Relaxed structures: MoN on BAs(001)

The contact is strained to fit the semiconductor's face, in one or more orientations, and the learned potential PET-MAD chose the terminations. DFT then relaxed each cell, with the semiconductor's middle held.

A periodic cell with two interfaces (As45B40Mo27N29), relaxed in r2SCAN:
141
Lattice="6.769 0 0 0 6.769 0 1.5473 2.7831 39.9698" pbc="T T T"
As 3.385 1.692 0.598
As 6.769 1.692 0.598
As 3.385 5.077 0.598
As 6.769 5.077 0.598
B 1.692 1.692 1.795
B 5.077 1.692 1.795
B 1.692 5.077 1.795
B 5.077 5.077 1.795
As 1.692 3.385 2.991
As 5.077 3.385 2.991
As 1.692 6.769 2.991
As 5.077 6.769 2.991
B 3.385 3.386 4.189
B 6.77 3.385 4.197
B 3.385 6.771 4.183
B 6.77 6.771 4.195
As 3.381 1.689 5.38
As 6.772 1.692 5.401
As 3.38 5.084 5.382
As 6.771 5.078 5.398
B 1.708 1.69 6.595
B 5.062 1.695 6.584
B 1.702 5.079 6.595
B 5.065 5.082 6.582
As 1.716 3.382 7.788
As 5.055 3.39 7.777
As 1.7 6.769 7.805
As 5.064 6.773 7.787
B 6.767 3.387 8.914
B 3.391 3.381 9.034
B 3.393 6.763 9.021
B 6.756 6.78 8.975
As 6.756 1.744 10.139
As 6.768 5.043 10.114
As 3.391 1.674 10.242
As 3.388 5.08 10.255
B 1.649 1.728 11.368
B 5.109 1.696 11.429
B 5.147 5.02 11.387
B 1.624 5.092 11.391
As 5.498 6.717 12.492
As 1.275 6.818 12.503
As 1.646 3.404 12.583
As 5.157 3.36 12.686
Mo 3.291 3.875 14.507
Mo 6.913 3.114 14.782
N 3.3 5.916 14.867
N 6.231 1.271 15.007
N 7.168 5.254 14.982
Mo 5.426 6.324 15.05
Mo 1.46 7.122 15.056
N 2.14 2.502 15.275
N 4.955 3.686 15.32
Mo 3.237 6.42 16.783
Mo 0.663 5.454 16.992
N 5.237 5.716 17.145
N 4.065 1.58 17.223
N 2.634 4.543 17.21
N 6.841 3.162 17.289
Mo 6.105 7.937 17.286
Mo 2.195 2.576 17.389
Mo 4.687 3.658 17.371
N 1.489 7.339 17.422
Mo 5.736 6.061 19.104
Mo 4.504 1.716 19.222
Mo 2.972 4.37 19.256
N 3.657 6.469 19.305
Mo 7.304 3.261 19.382
N 0.929 5.28 19.357
N 5.07 3.859 19.514
N 6.483 7.967 19.547
N 2.442 2.404 19.646
Mo 1.744 7.213 19.641
N 4.283 1.819 21.398
Mo 3.435 6.513 21.44
N 7.087 2.987 21.502
N 2.958 4.409 21.535
Mo 7.435 4.984 21.547
N 5.565 5.925 21.46
Mo 5.016 3.785 21.702
N 1.411 7.014 21.703
Mo 2.245 2.139 21.796
Mo 6.168 7.916 21.864
N 1.112 5.126 23.575
Mo 6.003 5.904 23.639
Mo 4.41 1.958 23.681
N 5.231 3.962 23.722
Mo 3.017 4.385 23.75
N 3.691 6.615 23.668
N 2.26 2.449 23.79
Mo 1.536 7.148 23.929
N 6.402 8.005 23.888
Mo 4.823 3.812 25.627
N 5.539 5.775 25.725
N 4.447 8.452 25.721
Mo 3.433 6.303 25.758
Mo 2.55 2.542 25.87
N 2.852 4.472 25.92
Mo 6.482 7.438 25.871
N 1.701 7.302 26.02
As 7.038 3.284 26.727
As 3.286 6.576 28.535
As 3.182 2.358 28.571
As 6.627 6.617 28.561
As 6.637 2.326 28.83
B 1.577 6.265 29.721
B 4.864 2.716 29.793
B 4.937 6.277 29.754
B 1.593 2.686 29.874
As 1.558 4.501 30.889
As 4.924 4.502 30.882
As 1.575 7.824 31.104
As 4.917 7.853 31.085
B 3.242 4.491 32.125
B 6.624 4.477 32.112
B 6.625 7.855 32.244
B 3.249 7.854 32.275
As 3.244 2.815 33.387
As 6.629 2.806 33.378
As 3.245 6.141 33.399
As 6.621 6.14 33.381
B 1.549 2.805 34.582
B 4.936 2.804 34.583
B 1.545 6.149 34.582
B 4.935 6.145 34.587
As 1.547 4.476 35.791
As 4.935 4.475 35.793
As 1.547 7.858 35.768
As 4.935 7.856 35.769
B 3.24 4.475 36.978
B 6.624 4.475 36.978
B 3.24 7.86 36.978
B 6.624 7.86 36.978
As 3.24 2.783 38.175
As 6.624 2.783 38.175
As 3.24 6.168 38.175
As 6.624 6.168 38.175
B 1.547 2.783 39.372
B 4.932 2.783 39.372
B 1.547 6.168 39.372
B 4.932 6.168 39.372
